Relaxed structures from a DFT study of Ti(OMe)4 adsorbed on fluorinated monoclinic HfO2(-111), with 18.3 F per nm²

They can include metastable forms and reference structures, such as a clean host or a free molecule. Learned potentials proposed many of the starting structures, and made any amorphous part.

A slab (C4F48H12Hf36O52Ti), relaxed in r2SCAN+rVV10 with the first 48 atoms held:
153
Lattice="11.8704 0 0 -4.9449 11.0328 0 0 0 35" pbc="T T F"
F 9.338 1.95 5.002
F 3.736 5.632 5
F -1.868 9.308 5
F 0.893 5.012 5.549
F 6.496 1.331 5.55
F 7.156 8.689 5.55
F 2.478 2.905 5.79
F 8.741 6.584 5.793
F 3.136 10.257 5.793
F -0.059 2.375 5.91
F 6.208 6.051 5.912
F 0.603 9.726 5.913
F 7.902 3.656 6.112
F 2.297 7.333 6.113
F -3.308 11.009 6.113
F 10.588 0.273 6.436
F 4.982 3.952 6.436
F -0.624 7.63 6.437
O 4.238 0.622 6.831
Hf 9.644 2.478 6.787
O -1.368 4.301 6.831
Hf 4.039 6.155 6.787
O 4.898 7.978 6.832
Hf -1.566 9.832 6.787
Hf 6.326 0.195 7.047
Hf 0.721 3.875 7.045
Hf 6.986 7.552 7.046
Hf 3.796 2.488 7.232
Hf -1.809 6.166 7.234
Hf 4.457 9.844 7.234
F 8.348 0.873 7.5
F 2.743 4.551 7.499
F -2.862 8.229 7.502
Hf 0.484 0.349 7.714
Hf 6.749 4.027 7.713
Hf 1.143 7.705 7.713
F 1.806 2.053 7.871
O 5.873 2.157 7.941
F 8.072 5.729 7.873
O 0.267 5.835 7.941
F 2.467 9.407 7.875
O 6.533 9.512 7.942
O -0.677 2.062 8.205
O 5.588 5.74 8.205
O -0.017 9.419 8.206
O 8.494 3.226 8.455
O 2.889 6.904 8.455
O -2.716 10.583 8.455
O 3.806 2.929 9.181
O -1.812 6.58 9.155
O 4.471 10.263 9.177
O 6.601 0.222 9.507
O 0.968 3.818 9.461
O 7.282 7.548 9.478
O 0.216 0.242 9.82
O 6.489 3.933 9.812
O 0.857 7.635 9.797
Hf 5.473 1.997 10.112
Hf -0.071 5.634 10.053
Hf 6.156 9.32 10.098
O 4.896 7.758 10.234
O 4.194 0.431 10.261
Hf -0.304 2.302 10.3
O -1.393 4.088 10.295
Hf 5.97 5.982 10.301
Hf 0.38 9.674 10.313
O 9.616 1.688 10.537
Hf 8.537 3.482 10.495
Hf 2.914 7.147 10.525
O -1.583 9.034 10.545
Hf -2.67 10.807 10.488
O 4.06 5.362 10.577
Hf 8.351 0.102 10.723
Hf -2.857 7.452 10.696
Hf 2.732 3.836 10.758
O 1.753 1.835 10.986
O 2.407 9.212 10.986
O 8 5.524 11.05
O 1.664 5.589 11.117
O 7.247 1.932 11.365
O -3.969 9.219 11.371
O -1.169 6.544 11.562
O 5.136 10.221 11.644
O 4.457 2.911 11.671
O -0.276 2.501 12.429
O 5.971 6.166 12.433
O 0.441 10.022 12.359
O 3.488 7.565 12.545
O 8.934 3.723 12.624
O -2.302 11.005 12.593
F 0.816 7.494 12.842
O 2.364 3.558 12.909
O -3.167 7.231 12.899
O 3.039 10.974 12.856
Hf 1.537 1.73 13.031
F 6.396 3.725 13.111
Hf 2.157 9.065 13.116
F -0.218 4.929 13.221
Hf 7.755 5.415 13.173
F -4.752 11.014 13.152
F 5.504 1.34 13.444
Hf -1.05 6.905 13.481
F 6.183 8.657 13.518
Hf 7.587 1.931 13.579
Hf 4.326 3.387 13.647
Hf -3.531 9.229 13.614
Hf 5.075 10.655 13.626
O 9.608 1.546 13.864
O -1.493 8.807 13.905
Hf -1.393 3.346 14.033
Hf 4.797 6.981 13.996
Hf -0.7 10.682 14.049
F 3.27 1.738 14.339
O 3.779 5.225 14.379
F 3.864 9.257 14.446
F -2.244 5.467 14.481
F 1.027 9.589 14.722
F 0.518 2.119 14.779
F 8.217 3.508 14.842
F 6.642 5.908 14.764
F 2.527 7.38 14.788
F -2.866 10.691 14.898
F 7.313 0.983 15.214
F 0.187 6.717 15.153
F 5.341 3.101 15.277
F 8.011 8.307 15.253
F 5.989 10.594 15.342
Hf 1.955 5.536 15.405
F 0.2 4.403 15.462
F 4.436 0.085 15.903
F 4.937 7.415 15.852
O 10.481 2.82 16.137
O 2.295 3.631 16.276
H 9.544 1.045 16.689
H 8.555 2.521 16.841
Ti 0.489 2.821 16.796
C 9.548 2.099 16.964
H 4.139 4.1 17.125
F 2.211 6.151 17.148
H -4.309 10.295 17.133
H 3.699 2.38 17.153
C 3.322 3.395 17.273
O 0.902 1.267 17.456
H -2.642 10.81 17.489
H -1.399 5.128 17.733
C -3.693 10.961 17.737
H 9.863 2.203 18.005
O 0.145 3.84 18.217
H 2.888 3.542 18.263
H 0.054 5.881 18.443
C -0.603 5.009 18.476
H -3.862 10.776 18.8
H -1.046 4.932 19.47

A slab (C4F48H12Hf36O52Ti), relaxed in r2SCAN+rVV10 with the first 48 atoms held:
153
Lattice="11.8704 0 0 -4.9449 11.0328 0 0 0 35" pbc="T T F"
F 9.338 1.95 5.002
F 3.736 5.632 5
F -1.868 9.308 5
F 0.893 5.012 5.549
F 6.496 1.331 5.55
F 7.156 8.689 5.55
F 2.478 2.905 5.79
F 8.741 6.584 5.793
F 3.136 10.257 5.793
F -0.059 2.375 5.91
F 6.208 6.051 5.912
F 0.603 9.726 5.913
F 7.902 3.656 6.112
F 2.297 7.333 6.113
F -3.308 11.009 6.113
F 10.588 0.273 6.436
F 4.982 3.952 6.436
F -0.624 7.63 6.437
O 4.238 0.622 6.831
Hf 9.644 2.478 6.787
O -1.368 4.301 6.831
Hf 4.039 6.155 6.787
O 4.898 7.978 6.832
Hf -1.566 9.832 6.787
Hf 6.326 0.195 7.047
Hf 0.721 3.875 7.045
Hf 6.986 7.552 7.046
Hf 3.796 2.488 7.232
Hf -1.809 6.166 7.234
Hf 4.457 9.844 7.234
F 8.348 0.873 7.5
F 2.743 4.551 7.499
F -2.862 8.229 7.502
Hf 0.484 0.349 7.714
Hf 6.749 4.027 7.713
Hf 1.143 7.705 7.713
F 1.806 2.053 7.871
O 5.873 2.157 7.941
F 8.072 5.729 7.873
O 0.267 5.835 7.941
F 2.467 9.407 7.875
O 6.533 9.512 7.942
O -0.677 2.062 8.205
O 5.588 5.74 8.205
O -0.017 9.419 8.206
O 8.494 3.226 8.455
O 2.889 6.904 8.455
O -2.716 10.583 8.455
O 3.818 2.937 9.154
O -1.782 6.62 9.169
O 4.459 10.306 9.194
O 6.601 0.138 9.481
O 1.038 3.877 9.485
O 7.252 7.591 9.482
O 0.221 0.258 9.816
O 6.469 3.96 9.794
O 0.886 7.617 9.821
Hf 5.538 1.96 10.064
Hf -0.114 5.649 10.103
Hf 6.122 9.356 10.123
O 4.215 0.401 10.223
O -1.371 4.085 10.163
O 4.837 7.793 10.215
Hf -0.268 2.312 10.28
Hf 5.988 6.008 10.294
Hf 0.382 9.673 10.309
Hf 8.536 3.476 10.504
Hf 2.927 7.16 10.498
Hf -2.662 10.828 10.487
O 9.696 1.69 10.614
O 4.046 5.364 10.618
O -1.555 9.035 10.597
Hf 2.773 3.771 10.703
Hf -2.862 7.475 10.711
Hf 8.349 0.155 10.789
O 1.803 1.824 11.023
O 8.018 5.563 10.952
O 7.296 1.921 11.121
O 2.39 9.201 11.101
O -3.979 9.281 11.344
O 1.641 5.564 11.356
O 4.415 2.745 11.598
O -1.193 6.491 11.65
O 5.031 10.206 11.715
O -0.111 2.707 12.327
O 6.124 6.534 12.309
O 0.445 10.111 12.439
O 9.115 3.956 12.5
F 6.291 4.115 12.614
O 3.296 7.33 12.599
O -2.289 10.967 12.584
F 0.099 0.184 12.91
O 2.5 3.621 12.914
O -3.197 7.366 12.883
F 0.744 7.457 12.924
Hf 1.563 1.745 13.126
Hf 7.797 5.455 13.068
O 2.967 10.965 13.081
Hf 2.156 9.062 13.195
F 6.042 1.832 13.375
F 6.227 8.78 13.433
Hf 4.584 3.394 13.492
F -0.013 5.112 13.51
Hf 2.091 5.66 13.567
Hf -1.21 7.05 13.632
Hf -3.64 9.411 13.584
Hf 5.055 10.745 13.707
O 9.606 1.676 13.804
Hf -1.318 3.442 13.835
O 4.111 5.279 13.92
Hf 4.982 7.085 13.96
O -1.64 8.967 14.032
Hf -0.683 10.663 14.031
F 3.537 1.674 14.106
F 4.002 9.03 14.291
F -2.366 5.518 14.411
Hf 7.692 1.617 14.603
F 7.754 3.626 14.564
F 1.795 0.091 14.731
F 0.472 2.415 14.683
F 6.688 5.991 14.679
F 0.827 9.272 14.732
F 2.381 7.291 14.78
F 6.056 0.453 15.192
F 1.822 4.757 15.238
F 8.024 8.441 15.23
F 6.316 10.506 15.165
F -0.338 6.868 15.332
F 5.074 3.004 15.414
F 8.724 0.114 15.492
F 10.237 3.435 15.74
F 4.982 7.316 15.855
O 4.021 0.014 16.172
O 7.178 2.019 16.583
H -2.318 9.584 16.659
Ti 5.367 1.224 16.986
H 7.032 4.019 17.128
C -1.913 10.506 17.074
H 2.223 0.19 17.209
H 2.726 3.265 17.176
H 8.657 3.301 17.264
C 7.594 3.126 17.409
H 1.254 9.189 17.386
H 4.115 4.329 17.474
H 2.751 10.137 17.578
C 3.557 3.471 17.854
O 4.409 2.343 17.951
C 1.782 9.902 18.026
H -1.433 10.296 18.03
O 5.956 0.054 18.175
H 7.399 2.869 18.451
H 3.169 3.694 18.848
H 1.934 9.465 19.013

A slab (C4F48H12Hf36O52Ti), relaxed in r2SCAN+rVV10 with the first 48 atoms held:
153
Lattice="11.8704 0 0 -4.9449 11.0328 0 0 0 35" pbc="T T F"
F 9.338 1.95 5.002
F 3.736 5.632 5
F -1.868 9.308 5
F 0.893 5.012 5.549
F 6.496 1.331 5.55
F 7.156 8.689 5.55
F 2.478 2.905 5.79
F 8.741 6.584 5.793
F 3.136 10.257 5.793
F -0.059 2.375 5.91
F 6.208 6.051 5.912
F 0.603 9.726 5.913
F 7.902 3.656 6.112
F 2.297 7.333 6.113
F -3.308 11.009 6.113
F 10.588 0.273 6.436
F 4.982 3.952 6.436
F -0.624 7.63 6.437
O 4.238 0.622 6.831
Hf 9.644 2.478 6.787
O -1.368 4.301 6.831
Hf 4.039 6.155 6.787
O 4.898 7.978 6.832
Hf -1.566 9.832 6.787
Hf 6.326 0.195 7.047
Hf 0.721 3.875 7.045
Hf 6.986 7.552 7.046
Hf 3.796 2.488 7.232
Hf -1.809 6.166 7.234
Hf 4.457 9.844 7.234
F 8.348 0.873 7.5
F 2.743 4.551 7.499
F -2.862 8.229 7.502
Hf 0.484 0.349 7.714
Hf 6.749 4.027 7.713
Hf 1.143 7.705 7.713
F 1.806 2.053 7.871
O 5.873 2.157 7.941
F 8.072 5.729 7.873
O 0.267 5.835 7.941
F 2.467 9.407 7.875
O 6.533 9.512 7.942
O -0.677 2.062 8.205
O 5.588 5.74 8.205
O -0.017 9.419 8.206
O 8.494 3.226 8.455
O 2.889 6.904 8.455
O -2.716 10.583 8.455
O 3.832 2.929 9.171
O -1.781 6.628 9.191
O 4.492 10.316 9.172
O 6.598 0.216 9.503
O 1.027 3.902 9.496
O 7.288 7.561 9.522
O 0.213 0.248 9.784
O 6.483 3.952 9.814
O 0.89 7.611 9.773
Hf 5.47 1.968 10.129
O -1.415 4.085 10.086
Hf -0.101 5.643 10.115
Hf 6.162 9.337 10.13
O 4.164 0.406 10.203
O 4.855 7.785 10.213
Hf -0.291 2.312 10.281
Hf 5.987 6.016 10.306
Hf 8.541 3.512 10.445
Hf 0.352 9.671 10.351
O 4.045 5.398 10.549
Hf 2.915 7.185 10.488
Hf -2.702 10.833 10.507
O 9.655 1.706 10.619
O -1.571 9.036 10.636
Hf 8.364 0.132 10.705
Hf 2.786 3.814 10.706
Hf -2.84 7.454 10.766
O 1.766 1.866 10.952
O 8.054 5.514 11.032
O 2.44 9.267 10.983
O 7.26 1.949 11.33
O 1.655 5.635 11.386
O -3.969 9.286 11.373
O 4.424 2.782 11.684
O -1.199 6.302 11.704
O 5.01 10.101 11.668
O -0.113 3.131 12.235
F 0.522 8.053 12.168
F -0.216 0.734 12.293
O 6.226 6.58 12.313
O 0.551 10.464 12.336
O 8.943 3.661 12.549
O 3.162 7.406 12.618
O 2.472 0.073 12.679
O 2.404 3.664 12.787
O 8.097 0.109 12.938
F 6.398 3.873 12.873
O -3.077 7.371 12.949
Hf 1.448 1.85 13.01
Hf 2.084 9.226 13.033
Hf 7.816 5.495 13.134
O 4.298 5.335 13.38
Hf 7.716 2.135 13.462
F 6.32 8.899 13.516
Hf 2.298 5.684 13.558
Hf -0.923 7.154 13.594
Hf 5.195 10.779 13.603
F 5.679 1.605 13.675
Hf 4.396 3.426 13.716
O -1.33 9.046 13.711
Hf -3.389 9.358 13.707
Hf -1.242 3.581 13.811
F 0.238 5.177 13.93
O 9.792 1.749 14.029
Hf 5.034 7.17 13.984
F -2.162 5.447 14.147
F 3.951 9.099 14.083
Hf -0.619 10.914 14.113
F 1.158 7.388 14.23
F 3.198 1.8 14.301
F -4.685 10.972 14.384
F 0.472 2.559 14.638
F 7.946 3.843 14.675
F 6.646 5.998 14.689
F 1.157 9.858 14.714
F 2.725 4.314 15.039
F 3.304 6.767 15.081
F -2.417 10.601 15.137
F -3.707 8.403 15.317
F 7.682 1.454 15.351
F 5.346 3.496 15.373
F -1.017 7.062 15.517
O 4.679 10.82 15.636
F 5.498 7.847 15.72
F 4.776 0.493 15.867
O 10.303 3.473 15.882
Ti 9.617 1.678 16.353
H 4.024 9.019 16.453
C 3.911 10.084 16.617
H 2.863 10.382 16.552
H -0.917 5.262 16.688
C -0.873 4.198 16.918
H 1.165 0.653 17.002
H 0.161 3.849 16.966
H 6.897 10.37 16.968
O 11.081 1.234 17.234
H 7.092 3.492 17.289
C 0.233 0.29 17.44
H 6.525 1.83 17.514
H 4.305 10.321 17.608
O 8.568 2.102 17.719
C 7.237 2.578 17.868
H -1.364 4.003 17.87
H 0.369 0.142 18.514
H 7.072 2.777 18.928

A slab (C4F48H12Hf36O52Ti), relaxed in r2SCAN+rVV10 with the first 48 atoms held:
153
Lattice="11.8704 0 0 -4.9449 11.0328 0 0 0 35" pbc="T T F"
F 9.338 1.95 5.002
F 3.736 5.632 5
F -1.868 9.308 5
F 0.893 5.012 5.549
F 6.496 1.331 5.55
F 7.156 8.689 5.55
F 2.478 2.905 5.79
F 8.741 6.584 5.793
F 3.136 10.257 5.793
F -0.059 2.375 5.91
F 6.208 6.051 5.912
F 0.603 9.726 5.913
F 7.902 3.656 6.112
F 2.297 7.333 6.113
F -3.308 11.009 6.113
F 10.588 0.273 6.436
F 4.982 3.952 6.436
F -0.624 7.63 6.437
O 4.238 0.622 6.831
Hf 9.644 2.478 6.787
O -1.368 4.301 6.831
Hf 4.039 6.155 6.787
O 4.898 7.978 6.832
Hf -1.566 9.832 6.787
Hf 6.326 0.195 7.047
Hf 0.721 3.875 7.045
Hf 6.986 7.552 7.046
Hf 3.796 2.488 7.232
Hf -1.809 6.166 7.234
Hf 4.457 9.844 7.234
F 8.348 0.873 7.5
F 2.743 4.551 7.499
F -2.862 8.229 7.502
Hf 0.484 0.349 7.714
Hf 6.749 4.027 7.713
Hf 1.143 7.705 7.713
F 1.806 2.053 7.871
O 5.873 2.157 7.941
F 8.072 5.729 7.873
O 0.267 5.835 7.941
F 2.467 9.407 7.875
O 6.533 9.512 7.942
O -0.677 2.062 8.205
O 5.588 5.74 8.205
O -0.017 9.419 8.206
O 8.494 3.226 8.455
O 2.889 6.904 8.455
O -2.716 10.583 8.455
O 3.822 2.925 9.163
O -1.802 6.576 9.198
O 4.474 10.252 9.183
O 6.602 0.215 9.491
O 0.995 3.9 9.512
O 7.287 7.557 9.541
O 0.211 0.23 9.815
O 6.481 3.936 9.822
O 0.87 7.614 9.819
Hf 5.479 1.982 10.123
Hf 6.153 9.337 10.142
O 4.183 0.419 10.217
Hf -0.119 5.674 10.151
Hf -0.289 2.314 10.259
O -1.393 4.09 10.301
Hf 6.002 6.004 10.312
O 4.868 7.786 10.281
Hf 0.369 9.689 10.286
O 9.617 1.687 10.474
Hf 8.526 3.466 10.495
O 4.051 5.381 10.519
Hf 2.932 7.159 10.493
O -1.578 9.03 10.546
Hf -2.672 10.811 10.48
Hf 8.386 0.126 10.728
Hf 2.783 3.812 10.706
Hf -2.81 7.424 10.805
O 1.758 1.833 10.93
O 2.419 9.22 10.969
O 8.045 5.488 11.06
O 7.229 1.899 11.351
O 1.678 5.621 11.356
O -3.961 9.243 11.414
O 4.386 2.803 11.67
O -1.174 6.499 11.717
O 5.138 10.264 11.695
O -0.322 2.406 12.314
O 6.113 6.401 12.34
O 0.447 10.127 12.317
O 2.546 0.006 12.597
O 8.855 3.582 12.594
O 3.238 7.442 12.619
O 2.288 3.597 12.767
O 3.055 11.012 12.88
Hf 1.461 1.749 12.997
F 6.311 3.756 12.993
O -3.221 7.24 13.01
F 0.817 7.488 12.974
Hf 2.112 9.191 13.034
Hf 7.74 5.368 13.163
F 0.02 4.817 13.298
F 0.167 0.006 13.428
O 4.112 5.258 13.444
F 5.484 1.397 13.52
F 6.106 8.744 13.466
Hf -3.485 9.253 13.543
Hf 7.576 1.998 13.588
Hf 2.05 5.601 13.61
O -1.466 8.888 13.632
Hf 4.288 3.342 13.714
Hf -1.06 6.966 13.845
Hf 5.03 10.659 13.782
Hf 4.885 7.045 13.948
O 9.599 1.552 14.001
Hf -1.348 3.316 13.965
Hf -0.725 10.734 14.073
F -2.237 5.284 14.186
F 3.148 1.715 14.339
F 3.761 9.132 14.377
F 0.46 2.369 14.655
F 6.543 5.902 14.711
F 0.966 9.489 14.678
F 7.958 3.633 14.79
F 2.546 4.235 15.036
F 0.585 6.305 14.984
F 3.017 6.819 14.99
F -2.69 10.554 14.961
F 7.338 1.008 15.212
F 5.294 3.284 15.334
F 7.715 8.546 15.252
F -1.76 7.253 15.607
O 5.67 10.473 15.685
F -1.317 3.631 15.835
F 5.269 7.697 15.776
F 4.586 0.172 15.864
H 9.549 1.107 16.398
C 10.443 0.535 16.638
H 11.326 1.171 16.614
H 8.664 5.893 17.015
Ti 6.561 8.789 17.072
H 7.019 5.237 17.249
H -2.247 9.128 17.417
H 10.321 0.116 17.633
C 7.759 5.95 17.625
O 7.238 7.249 17.592
O -4.116 9.992 17.651
H -2.269 10.884 17.683
H 3.504 7.772 17.787
C -2.741 9.94 17.96
O 5.139 8.975 18.164
C 4.19 8.032 18.599
H 8.012 5.687 18.656
H 4.684 7.118 18.946
H -2.615 9.777 19.034
H 3.613 8.46 19.423
